Relaxed point defects in HfZrN (P3m1)

Each is one defect in a periodic cell, named by the atoms that it adds and removes. Nearby atoms may have rearranged, and its site needn't be the most stable one. Unless it was free, the lattice is the bulk crystal's, which may come from another functional.

O in place of one N atom (Hf18N17OZr18), relaxed in r2SCAN:
54
Lattice="-9.7649 0 0 4.8824 -8.4566 0 14.6473 -8.4566 10.4299" pbc="T T T"
O -3.25 -7.514 1.223
N 0.001 -7.514 1.225
N 3.263 -7.514 1.226
N -4.876 -4.699 1.226
N -1.624 -4.699 1.226
N 1.632 -4.696 1.231
N -6.507 -1.874 1.226
N -3.25 -1.877 1.222
N 0.007 -1.874 1.225
Zr 0.005 -9.394 2.533
Zr 3.26 -9.394 2.533
Zr 1.632 -6.573 2.54
Zr -3.25 -3.756 2.533
Zr 0.006 -3.757 2.54
Zr 3.258 -3.757 2.541
Zr 6.514 -9.418 2.563
Zr -1.602 -6.563 2.562
Zr 4.866 -6.563 2.563
Hf 3.26 -11.273 5.207
Hf 6.515 -11.269 5.208
Hf 9.769 -11.273 5.207
Hf 1.632 -8.454 5.207
Hf 4.89 -8.452 5.201
Hf 8.139 -8.452 5.201
Hf 0.001 -5.637 5.208
Hf 3.263 -5.637 5.208
Hf 6.514 -5.638 5.201
N 6.515 -13.152 6.444
N 9.771 -13.155 6.442
N 13.023 -13.155 6.442
N 4.889 -10.33 6.442
N 8.14 -10.33 6.442
N 11.397 -10.333 6.438
N 3.263 -7.514 6.442
N 6.515 -7.514 6.444
N 9.766 -7.514 6.442
Zr 4.888 -12.213 7.753
Zr 8.141 -12.213 7.753
Zr 11.397 -12.214 7.753
Zr 3.261 -9.393 7.753
Zr 6.514 -9.392 7.766
Zr 9.768 -9.393 7.753
Zr 1.632 -6.574 7.753
Zr 4.888 -6.575 7.767
Zr 8.141 -6.575 7.767
Hf 8.143 -14.092 10.428
Hf 11.397 -14.062 10.4
Hf 14.651 -14.092 10.428
Hf 6.515 -11.272 10.428
Hf 9.771 -11.272 10.419
Hf 13.022 -11.272 10.419
Hf 8.168 -8.469 10.4
Hf 11.397 -8.457 10.419
Hf 14.626 -8.469 10.4

One N vacancy (Hf18N17Zr18), relaxed in r2SCAN:
53
Lattice="-9.7649 0 0 4.8824 -8.4566 0 14.6473 -8.4566 10.4299" pbc="T T T"
Hf -0.007 -5.642 0.021
Hf 3.262 -5.642 0.021
Hf 1.627 -2.811 0.021
N 0.012 -7.513 1.222
N 3.242 -7.513 1.222
N -4.892 -4.689 1.222
N -1.618 -4.689 1.222
N 1.627 -4.698 1.244
N -6.507 -1.892 1.222
N -3.255 -1.879 1.208
N -0.003 -1.892 1.222
Zr -0.007 -9.392 2.502
Zr 3.262 -9.392 2.502
Zr 1.627 -6.578 2.545
Zr -3.255 -3.767 2.502
Zr 0 -3.758 2.545
Zr 3.255 -3.758 2.545
Zr 6.51 -9.439 2.575
Zr -1.591 -6.556 2.575
Zr 4.846 -6.556 2.575
Hf 3.267 -11.282 5.196
Hf 6.51 -11.28 5.206
Hf 9.753 -11.282 5.196
Hf 4.886 -8.454 5.206
Hf 8.133 -8.454 5.206
Hf 1.627 -8.443 5.196
Hf 0.004 -5.635 5.206
Hf 3.251 -5.635 5.206
Hf 6.51 -5.642 5.206
N 9.764 -13.157 6.439
N 13.02 -13.157 6.439
N 4.885 -10.335 6.439
N 8.135 -10.335 6.439
N 11.392 -10.336 6.414
N 3.257 -7.515 6.439
N 6.51 -7.517 6.445
N 9.763 -7.515 6.439
N 6.51 -13.155 6.462
Zr 4.873 -12.21 7.764
Zr 8.146 -12.21 7.764
Zr 11.392 -12.209 7.75
Zr 3.25 -9.399 7.75
Zr 6.51 -9.397 7.767
Zr 9.77 -9.399 7.75
Zr 1.627 -6.588 7.764
Zr 4.882 -6.577 7.767
Zr 8.138 -6.577 7.767
Hf 11.392 -14.047 10.384
Hf 9.764 -11.276 10.411
Hf 13.021 -11.276 10.411
Hf 8.179 -8.48 10.384
Hf 11.392 -8.455 10.411
Hf 14.606 -8.48 10.384
